Relaxed point defects in Sn2I2Te (R-3m)

Each is one defect in a periodic cell, named by the atoms that it adds and removes. Nearby atoms may have rearranged, and its site needn't be the most stable one. Unless it was free, the lattice is the bulk crystal's, which may come from another functional.

One interstitial H atom (HI20Sn20Te10, charge +1), loosely relaxed in r2SCAN+rVV10:
51
Lattice="11.1857 -3.8748 0 -4.4743 2.5832 -10.6919 0 15.4994 0" pbc="T T T"
Te 6.711 6.49 -10.667
Te 0.01 10.356 -10.68
Te 4.477 10.357 -10.672
Te -2.227 14.234 -10.688
Sn 2.244 1.318 -8.866
Sn 6.7 1.344 -8.863
Sn -0.005 5.179 -8.856
Sn 6.69 8.946 -8.889
Sn 4.412 12.991 -8.882
Sn -2.158 16.855 -8.862
Sn 4.471 5.153 -8.839
Sn -2.223 9.048 -8.837
Sn 2.226 9.11 -8.814
Sn -0.011 12.934 -8.847
I 4.44 0.046 -6.994
I -2.238 3.916 -7.001
I 2.224 3.901 -6.99
I 6.697 3.898 -6.98
I 0 7.755 -6.983
I 4.484 7.754 -6.997
I -2.242 11.641 -6.987
I 2.224 11.633 -6.976
I -0.021 15.553 -6.987
I 6.701 11.682 -6.833
H 6.706 12.953 -5.347
I 6.717 -1.306 -3.893
I 0.017 2.63 -3.709
I 4.482 2.617 -3.701
I 8.95 2.628 -3.69
I 2.239 6.494 -3.705
I 6.731 6.476 -3.71
I 0.025 10.349 -3.707
I 4.479 10.335 -3.697
I 8.983 10.336 -3.708
I 2.246 14.209 -3.708
Sn 0.015 5.151 -1.865
Sn 8.96 5.223 -1.852
Sn 9.019 -2.619 -1.817
Sn 2.252 1.321 -1.847
Sn 6.735 1.438 -1.795
Sn 4.466 5.206 -1.85
Sn 6.725 9.033 -1.831
Sn 2.247 9.069 -1.833
Sn -0.006 12.931 -1.832
Sn 4.395 12.891 -1.833
Te 11.175 -3.846 -0.009
Te 4.471 0.022 -0.011
Te 8.945 0.022 -0.019
Te 2.235 3.899 -0.007
Te 6.718 3.886 -0.027
Te 6.719 11.642 0.001

One interstitial H atom (HI20Sn20Te10, charge -1), loosely relaxed in r2SCAN+rVV10:
51
Lattice="11.1857 -3.8748 0 -4.4743 2.5832 -10.6919 0 15.4994 0" pbc="T T T"
Te 2.274 6.467 -10.662
Te -0.012 10.34 -10.658
Te -4.411 10.365 -10.665
Te 4.494 10.361 -10.679
Sn 2.263 1.332 -8.907
Sn 6.682 1.273 -8.88
Sn 0.036 5.147 -8.883
Sn -2.222 8.936 -8.897
Sn 4.328 12.931 -8.873
Sn -2.275 16.833 -8.934
Sn 4.54 5.269 -8.833
Sn 2.269 9.113 -8.817
Sn 7.128 9.254 -8.581
Sn -0.5 13.196 -8.591
H -2.26 13.896 -8.041
I 4.443 0.02 -6.992
I -2.227 3.804 -7.032
I 6.715 3.8 -6.984
I 2.248 3.865 -7.009
I 0.022 7.68 -6.993
I 4.481 7.75 -6.98
I 2.228 11.63 -6.979
I 6.6 11.814 -6.924
I 0.06 15.67 -6.888
I -2.248 11.205 -6.786
I 4.477 10.293 -3.765
I 8.855 10.335 -3.778
I 2.227 14.193 -3.78
I 6.796 -1.214 -3.74
I 4.504 2.54 -3.697
I 0.035 2.614 -3.699
I 8.973 2.599 -3.688
I 2.288 6.364 -3.746
I 0.022 10.271 -3.732
I 6.714 6.424 -3.647
Sn 2.215 1.278 -1.888
Sn 2.295 8.997 -1.909
Sn -0.071 12.937 -1.938
Sn 4.494 12.896 -1.948
Sn 8.893 -2.573 -1.812
Sn 6.719 1.336 -1.842
Sn 0.029 5.215 -1.804
Sn 4.496 5.225 -1.766
Sn 8.999 5.189 -1.77
Sn 6.73 9.029 -1.748
Te 2.212 11.65 -0.307
Te 4.469 -0.029 -0.033
Te 8.979 0.003 -0.009
Te 2.235 3.799 -0.019
Te 11.17 11.592 -0.026
Te 6.653 11.652 -0.025

One interstitial H atom (HI20Sn20Te10, atomic moments summing to 0.5 μB), loosely relaxed in r2SCAN+rVV10:
51
Lattice="11.1857 -3.8748 0 -4.4743 2.5832 -10.6919 0 15.4994 0" pbc="T T T"
Te -0.001 2.611 -10.669
Te 4.489 2.603 -10.676
Te 2.228 6.49 -10.675
Te 0.007 10.364 -10.686
Te 2.245 14.24 -10.683
Sn 2.246 1.333 -8.854
Sn 6.707 1.313 -8.857
Sn 2.221 9.027 -8.863
Sn -2.242 9.066 -8.861
Sn 4.402 12.95 -8.882
Sn -2.18 16.822 -8.867
Sn -0.001 5.197 -8.847
Sn 4.476 5.207 -8.849
Sn 6.681 9.096 -8.837
Sn 0.001 12.931 -8.843
I 4.457 0.034 -6.989
I -2.242 3.892 -6.977
I 2.233 3.924 -6.977
I 6.7 3.902 -6.984
I -0.021 7.792 -6.963
I 4.489 7.788 -6.964
I -2.262 11.653 -7.001
I 2.213 11.704 -6.968
I -0.022 15.556 -6.977
I 6.711 11.646 -6.846
H 6.707 12.959 -5.326
I 6.703 -1.285 -3.908
I 0.026 2.56 -3.727
I 4.505 2.6 -3.691
I 8.948 2.591 -3.728
I 2.259 6.461 -3.726
I 6.729 6.477 -3.706
I 0.011 10.337 -3.716
I 4.479 10.361 -3.711
I 8.969 10.353 -3.705
I 2.253 14.209 -3.714
Sn 6.746 1.265 -1.864
Sn 9.024 -2.571 -1.806
Sn 2.241 1.323 -1.849
Sn 0.021 5.218 -1.833
Sn 4.489 5.182 -1.827
Sn 8.95 5.167 -1.842
Sn 2.243 9.054 -1.845
Sn 6.719 9.064 -1.836
Sn -0.008 12.921 -1.84
Sn 4.417 12.932 -1.824
Te 11.179 -3.859 -0.011
Te 2.236 3.889 -0.006
Te 0.013 7.764 -0.015
Te 8.939 7.779 -0.012
Te 2.241 11.648 -0.023
